Relaxed surfaces of InTcZr2 (Fm-3m)

Miller indices refer to the conventional cell with roughly a = 6.8 Å. A slab's termination, or an adsorbate's site, needn't be the most stable one. Unless it was free, the lattice is the bulk crystal's, which may come from another functional.

A (100) slab (10 In, 10 Tc and 20 Zr atoms), relaxed in r2SCAN:
40
Lattice="6.8193 0 0 0 6.8193 0 0 0 32.0482" pbc="T T F"
In 2.555 0.813 8.184
Zr 5.444 2.187 8.24
In 0.864 4.223 8.184
Zr 4.794 5.597 8.24
Tc 3.546 3.338 9.404
Tc 6.692 6.748 9.404
Zr 1.139 1.946 10.561
Zr 2.279 5.356 10.561
Zr 4.577 0.928 10.845
Zr 5.661 4.338 10.845
In 3.279 3.21 12.426
In 0.14 6.62 12.426
Tc 0.102 3.229 12.831
Tc 3.316 6.638 12.831
Zr 5.112 1.533 14.229
Zr 5.126 4.943 14.229
Zr 1.65 1.575 14.328
Zr 1.769 4.985 14.328
Tc 3.444 3.26 16.012
In 6.747 3.297 16.012
In 3.491 6.706 16.012
Tc 6.794 6.669 16.012
Zr 1.65 1.575 17.696
Zr 1.769 4.985 17.696
Zr 5.112 1.533 17.795
Zr 5.126 4.943 17.795
Tc 0.102 3.229 19.193
Tc 3.316 6.638 19.193
In 3.279 3.21 19.598
In 0.14 6.62 19.598
Zr 4.577 0.928 21.178
Zr 5.661 4.338 21.178
Zr 1.139 1.946 21.463
Zr 2.279 5.356 21.463
Tc 3.546 3.338 22.619
Tc 6.692 6.748 22.619
In 2.555 0.813 23.839
Zr 5.444 2.187 23.783
In 0.864 4.223 23.839
Zr 4.794 5.597 23.783

A (110) slab (12 In, 12 Tc and 24 Zr atoms), relaxed in r2SCAN:
48
Lattice="6.8193 0 0 0 9.6439 0 0 0 27.0549" pbc="T T F"
In 6.809 4.806 7.176
In 6.81 9.627 7.176
Zr 1.823 2.395 7.441
Zr 4.977 2.395 7.442
Zr 1.823 7.217 7.442
Zr 4.977 7.217 7.441
Tc 3.4 4.803 7.763
Tc 3.4 9.625 7.763
Tc 6.81 2.396 9.828
Zr 1.661 4.807 9.802
Zr 5.139 4.806 9.802
Tc 6.809 7.218 9.828
Zr 1.66 9.628 9.802
Zr 5.139 9.629 9.802
In 3.399 2.395 9.92
In 3.4 7.217 9.92
Zr 1.682 2.402 12.287
Zr 5.117 2.402 12.286
Tc 3.399 4.812 12.308
In 6.809 4.813 12.263
Zr 1.683 7.224 12.286
Zr 5.117 7.224 12.287
Tc 3.4 9.634 12.308
In 6.809 9.635 12.263
Tc 6.809 2.407 14.647
Tc 6.81 7.229 14.647
In 3.4 2.406 14.692
Zr 1.707 4.817 14.669
Zr 5.092 4.817 14.668
In 3.4 7.228 14.692
Zr 1.708 9.639 14.668
Zr 5.092 9.639 14.669
In 6.81 0.002 17.035
In 6.809 4.824 17.035
Tc 3.399 0 17.127
Tc 3.4 4.822 17.127
Zr 1.729 2.412 17.153
Zr 5.07 2.412 17.153
Zr 1.729 7.234 17.153
Zr 5.07 7.234 17.153
Tc 6.809 2.416 19.192
Tc 6.809 7.238 19.192
Zr 1.567 0.001 19.514
Zr 5.232 0.002 19.513
Zr 1.567 4.824 19.513
Zr 5.232 4.823 19.514
In 3.399 2.413 19.779
In 3.4 7.235 19.779

A (531) slab (18 In, 18 Tc and 36 Zr atoms), relaxed in r2SCAN with the first 26 atoms held:
72
Lattice="8.3519 0 0 2.784 16.4702 0 0 0 25.374" pbc="T T F"
In 6.96 3.059 10.958
In 8.352 11.294 10.958
Zr 1.392 4 11.246
Zr 2.784 12.235 11.246
Tc 4.176 4.941 11.534
Tc 5.568 13.176 11.534
Zr 6.96 5.882 11.823
Zr 8.352 14.117 11.823
In 1.392 6.823 12.111
In 2.784 15.058 12.111
Zr 4.176 7.765 12.399
Zr 5.568 16 12.399
Tc 5.568 0.471 12.687
Tc 6.96 8.706 12.687
Zr 8.352 1.412 12.975
Zr 9.744 9.647 12.975
In 2.784 2.353 13.263
In 4.176 10.588 13.263
Zr 5.568 3.294 13.552
Zr 6.96 11.529 13.552
Tc 8.352 4.235 13.84
Tc 9.744 12.47 13.84
Zr 2.784 5.176 14.128
Zr 4.176 13.411 14.128
In 5.568 6.117 14.416
In 6.96 14.353 14.416
In 10.718 16.289 7.532
In 2.894 3.747 8.054
In 4.295 11.814 8.084
Zr 2.293 0.855 8.156
Zr 3.313 9.001 8.326
Zr 8.348 2.824 8.416
Zr 9.671 11.362 8.357
Tc 5.657 2.016 8.494
Tc 7.111 10.366 8.51
Zr 5.639 4.575 8.894
Zr 6.941 12.836 8.931
Zr 4.046 14.578 9.439
Tc 8.34 5.478 9.533
In 5.681 7.502 9.463
Tc 9.673 13.797 9.493
Zr 2.814 6.299 9.597
In 6.956 15.664 9.583
Zr 8.48 8.479 9.888
Zr 6.835 0.23 10.169
Tc 1.246 1.148 10.487
Zr 4.122 2.136 10.605
Tc 2.664 9.427 10.648
Zr 5.537 10.346 10.609
Tc 4.296 16.219 14.726
Zr 8.406 7.04 14.769
Zr 9.775 15.3 14.765
Tc 2.93 8.028 14.887
Zr 5.693 8.946 15.205
Zr 4.048 0.697 15.486
Zr 1.362 2.877 15.777
Tc 4.188 3.699 15.841
In 8.356 9.982 15.791
In 6.847 1.674 15.911
Zr 2.914 11.068 15.935
Tc 5.639 11.849 15.881
Zr 8.371 12.81 16.443
Zr 6.889 4.601 16.48
Tc 6.871 7.161 16.88
Tc 8.201 15.28 16.864
Zr 0.863 0.175 17.049
Zr 4.179 6.353 16.958
Zr 5.64 14.284 17.017
Zr 1.883 8.322 17.218
In 1.282 5.43 17.321
In 2.665 13.833 17.29
In 4.593 9.357 17.843

A (331) slab (14 In, 14 Tc and 28 Zr atoms), relaxed in r2SCAN:
56
Lattice="4.822 0 0 0 21.0185 0 0 0 25.9512" pbc="T T F"
In 0 20.9 7.45
Zr 2.411 19.162 7.938
Zr 0 9.027 8.095
Zr 0 5.814 8.614
Tc 2.411 7.431 8.648
In 2.411 3.95 8.679
Zr 2.411 16.096 8.714
Tc 0 17.767 8.66
In 0 14.303 8.769
Zr 0 2.225 9.353
Zr 2.411 12.626 9.433
Tc 2.411 0.538 9.961
Tc 0 11.054 10.067
Zr 2.411 9.54 10.232
Zr 0 19.929 10.245
In 0 7.863 10.723
In 2.411 18.26 10.723
Zr 2.411 6.123 10.938
Zr 0 16.527 11.027
Tc 0 4.421 11.302
Tc 2.411 14.854 11.379
Zr 2.411 2.801 11.594
Zr 0 13.286 11.734
In 0 1.199 12.14
In 2.411 11.702 12.286
Zr 2.411 20.535 12.559
Zr 0 10.027 12.654
Tc 2.411 8.297 12.976
Tc 0 18.806 12.976
Zr 0 6.567 13.297
Zr 2.411 17.077 13.392
In 2.411 4.892 13.665
In 0 15.395 13.811
Zr 0 3.308 14.217
Zr 2.411 13.793 14.358
Tc 2.411 1.739 14.572
Tc 0 12.172 14.649
Zr 0 0.066 14.924
Zr 2.411 10.471 15.013
In 0 8.73 15.229
In 2.411 19.352 15.228
Zr 2.411 7.053 15.719
Zr 0 17.683 15.706
Tc 0 5.54 15.884
Tc 2.411 16.056 15.991
Zr 2.411 3.968 16.518
Zr 0 14.369 16.599
Zr 2.411 0.497 17.237
In 0 2.29 17.182
Tc 2.411 9.163 17.304
Zr 0 10.779 17.337
In 2.411 12.643 17.272
Tc 0 19.845 17.291
Zr 0 7.566 17.856
Zr 2.411 18.45 18.013
In 0 16.712 18.501

A (211) slab (8 In, 8 Tc and 16 Zr atoms), relaxed in r2SCAN with the first 16 atoms held:
32
Lattice="4.822 0 0 0 11.8114 0 0 0 24.7439" pbc="T T F"
Zr 0 0.984 10.284
In 0 3.937 10.284
Zr 0 6.89 10.284
Tc 0 9.843 10.284
In 2.411 0 11.676
Zr 2.411 2.953 11.676
Tc 2.411 5.906 11.676
Zr 2.411 8.859 11.676
Tc 0 1.969 13.068
Zr 0 4.921 13.068
In 0 7.874 13.068
Zr 0 10.827 13.068
Zr 2.411 0.984 14.46
In 2.411 3.937 14.46
Zr 2.411 6.89 14.46
Tc 2.411 9.843 14.46
In 0 0.15 7.39
Zr 0 3.128 7.494
Zr 0 9.058 7.802
Tc 0 5.617 7.97
In 2.411 7.697 8.568
Zr 2.411 4.754 8.859
Zr 2.411 10.859 8.885
Tc 2.411 1.962 9.022
Tc 0 5.912 15.722
Zr 0 3.12 15.885
Zr 0 8.827 15.859
In 0 0.177 16.176
Tc 2.411 2.257 16.774
Zr 2.411 10.628 16.942
Zr 2.411 4.747 17.25
In 2.411 7.725 17.354

A (531) slab (9 In, 9 Tc and 18 Zr atoms), relaxed in r2SCAN with the first 14 atoms held:
36
Lattice="8.3519 0 0 -1.392 8.2351 0 0 0 25.0859" pbc="T T F"
Tc 5.568 5.176 10.67
Zr 4.176 7.765 10.958
In 4.176 2.118 11.246
Zr 2.784 4.706 11.534
Tc 1.392 7.294 11.823
Zr 1.392 1.647 12.111
In 0 4.235 12.399
Zr 6.96 6.823 12.687
Tc 6.96 1.176 12.975
Zr 5.568 3.765 13.263
In 4.176 6.353 13.552
Zr 4.176 0.706 13.84
Tc 2.784 3.294 14.128
Zr 1.392 5.882 14.416
In 6.553 4.158 7.631
Zr 0.726 2.743 7.668
In 2.092 5.469 7.827
Zr 4.93 6.462 8.41
Zr 3.957 3.33 8.617
Tc 5.572 1.029 8.772
Zr 3.074 0.131 9.225
In 0.084 0.103 9.629
Tc 1.481 2.855 9.844
Zr -0.094 5.604 9.775
Zr 6.944 2.569 10.326
In 1.326 0.226 14.639
Zr -0.013 2.813 15.039
Tc 6.903 5.488 15.108
Zr 5.519 7.957 15.648
Tc 2.635 7.432 16.105
In 5.607 2.406 16.158
Zr 4.239 5.044 16.166
Zr 2.762 1.741 16.669
Tc 0.28 1.201 17.113
In 1.435 4.454 17.121
Zr -0.11 7.071 17.183

A (111) slab (8 In, 8 Tc and 16 Zr atoms), relaxed in r2SCAN:
32
Lattice="4.822 0 0 0 8.3519 0 0 0 30.7485" pbc="T T F"
In 0 0.056 7.474
Zr 0 2.936 8.514
Zr 2.411 6.808 8.458
Tc 2.411 1.378 9.603
Tc 0 5.577 9.66
Zr 2.411 4.148 10.263
Zr 0 0.015 10.409
In 0 2.818 11.422
In 2.411 6.915 11.375
Zr 2.411 1.383 12.388
Zr 0 5.573 12.437
Tc 2.411 4.175 13.449
Tc 0 8.348 13.428
Zr 0 2.796 14.387
Zr 2.411 6.947 14.367
In 2.411 1.38 15.344
In 0 5.58 15.405
Zr 0 0.013 16.382
Zr 2.411 4.164 16.361
Tc 0 2.785 17.3
Tc 2.411 6.964 17.321
Zr 2.411 1.387 18.312
Zr 0 5.577 18.36
In 2.411 4.142 19.326
In 0 0.045 19.373
Zr 2.411 6.945 20.339
Zr 0 2.812 20.486
Tc 2.411 1.383 21.089
Tc 0 5.582 21.146
Zr 2.411 4.024 22.235
Zr 0 0.152 22.29
In 2.411 6.904 23.275

A (221) slab (9 In, 9 Tc and 18 Zr atoms), relaxed in r2SCAN:
36
Lattice="4.822 0 0 0 14.4659 0 0 0 25.2289" pbc="T T F"
Zr 2.411 5.045 7.707
In 2.411 10.349 8.002
Tc 0 3.504 8.403
Zr 2.411 1.892 8.556
Zr 0 8.728 8.655
In 0 0.021 8.894
Tc 2.411 7.283 9.471
Zr 2.411 12.814 9.709
Zr 0 5.754 9.781
In 2.411 4.156 10.432
Tc 0 11.155 10.46
Zr 0 2.433 10.826
Zr 2.411 9.669 10.908
Tc 2.411 0.765 11.337
In 0 8.132 11.564
Zr 0 13.627 11.889
Zr 2.411 6.523 12.121
Tc 0 4.822 12.614
In 2.411 12.055 12.614
Zr 2.411 3.121 13.108
Zr 0 10.483 13.34
In 0 1.512 13.665
Tc 2.411 8.879 13.892
Zr 2.411 14.44 14.321
Zr 0 7.211 14.403
In 2.411 5.488 14.797
Tc 0 12.955 14.769
Zr 0 3.89 15.448
Zr 2.411 11.296 15.52
Tc 2.411 2.361 15.758
In 0 9.622 16.335
Zr 0 0.916 16.574
Zr 2.411 7.752 16.673
Tc 0 6.14 16.826
In 2.411 13.761 17.227
Zr 2.411 4.599 17.522

A (331) slab (7 In, 7 Tc and 14 Zr atoms), relaxed in r2SCAN with the first 10 atoms held:
28
Lattice="4.822 0 0 2.411 10.5092 0 0 0 25.5601" pbc="T T F"
Zr 2.411 6.084 11.02
Tc 4.822 4.425 11.411
Zr 2.411 2.766 11.802
In 4.822 1.106 12.193
Zr 4.822 9.956 12.584
Tc 2.411 8.297 12.976
Zr 4.822 6.637 13.367
In 2.411 4.978 13.758
Zr 4.822 3.319 14.149
Tc 2.411 1.659 14.54
In 2.411 10.427 7.439
Zr 4.822 8.671 7.897
Tc 2.411 7.284 8.626
Zr 4.822 5.625 8.67
In 2.411 3.848 8.861
Zr 4.822 2.172 9.441
Tc 2.411 0.529 9.994
Zr 2.411 9.426 10.229
In 4.822 7.764 10.665
Zr 4.822 0.012 14.957
In 4.822 8.816 15.253
Zr 2.411 7.106 15.807
Tc 4.822 5.545 15.904
Zr 2.411 4.013 16.555
In 4.822 2.277 17.076
Zr 2.411 0.408 17.291
Tc 2.411 9.284 17.31
Zr 4.822 7.755 17.913

A (311) slab (14 In, 14 Tc and 28 Zr atoms), relaxed in r2SCAN with the first 22 atoms held:
56
Lattice="8.3519 0 0 2.784 9.2334 0 0 0 29.3927" pbc="T T F"
Zr 8.352 2.518 12.126
Zr 9.744 7.135 12.126
In 5.568 3.358 12.64
In 6.96 7.974 12.64
Zr 2.784 4.197 13.154
Zr 4.176 8.814 13.154
Tc 6.96 0.42 13.668
Tc 8.352 5.036 13.668
Zr 4.176 1.259 14.182
Zr 5.568 5.876 14.182
In 1.392 2.098 14.696
In 2.784 6.715 14.696
Zr 6.96 2.938 15.21
Zr 8.352 7.555 15.21
Tc 4.176 3.777 15.724
Tc 5.568 8.394 15.724
Zr 0 0 16.238
Zr 1.392 4.617 16.238
In 5.568 0.839 16.752
In 6.96 5.456 16.752
Zr 2.784 1.679 17.266
Zr 4.176 6.295 17.266
Tc 2.523 4.266 8.021
Zr 8.435 5.048 8.062
In 4.004 1.487 8.195
Zr 6.674 0.389 8.252
In 5.519 5.804 8.321
Zr 1.235 2.189 9.034
Zr 2.731 6.68 9.036
Tc 6.989 2.895 9.657
Tc 8.457 7.534 9.721
Zr 5.721 8.408 9.917
Zr 4.131 3.792 10.063
In 9.711 4.633 10.644
In 2.868 9.197 10.571
Zr 5.541 0.843 11.05
Zr 6.918 5.477 11.035
Tc 2.739 1.67 11.61
Tc 4.174 6.329 11.6
Tc 8.397 2.527 17.783
Tc 9.746 7.101 17.793
Zr 5.595 3.354 18.343
Zr 7.002 7.954 18.358
In 4.209 8.797 18.749
In 2.7 4.234 18.821
Zr 7.005 0.405 19.33
Zr 8.199 5.022 19.476
Tc 4.147 1.301 19.735
Tc 5.463 5.896 19.671
Zr 1.549 2.008 20.358
Zr 2.837 6.75 20.356
Zr 4.462 3.808 21.14
In 8.401 7.627 21.072
In 7.132 2.71 21.197
Zr 5.485 8.383 21.331
Tc 3.045 9.164 21.372
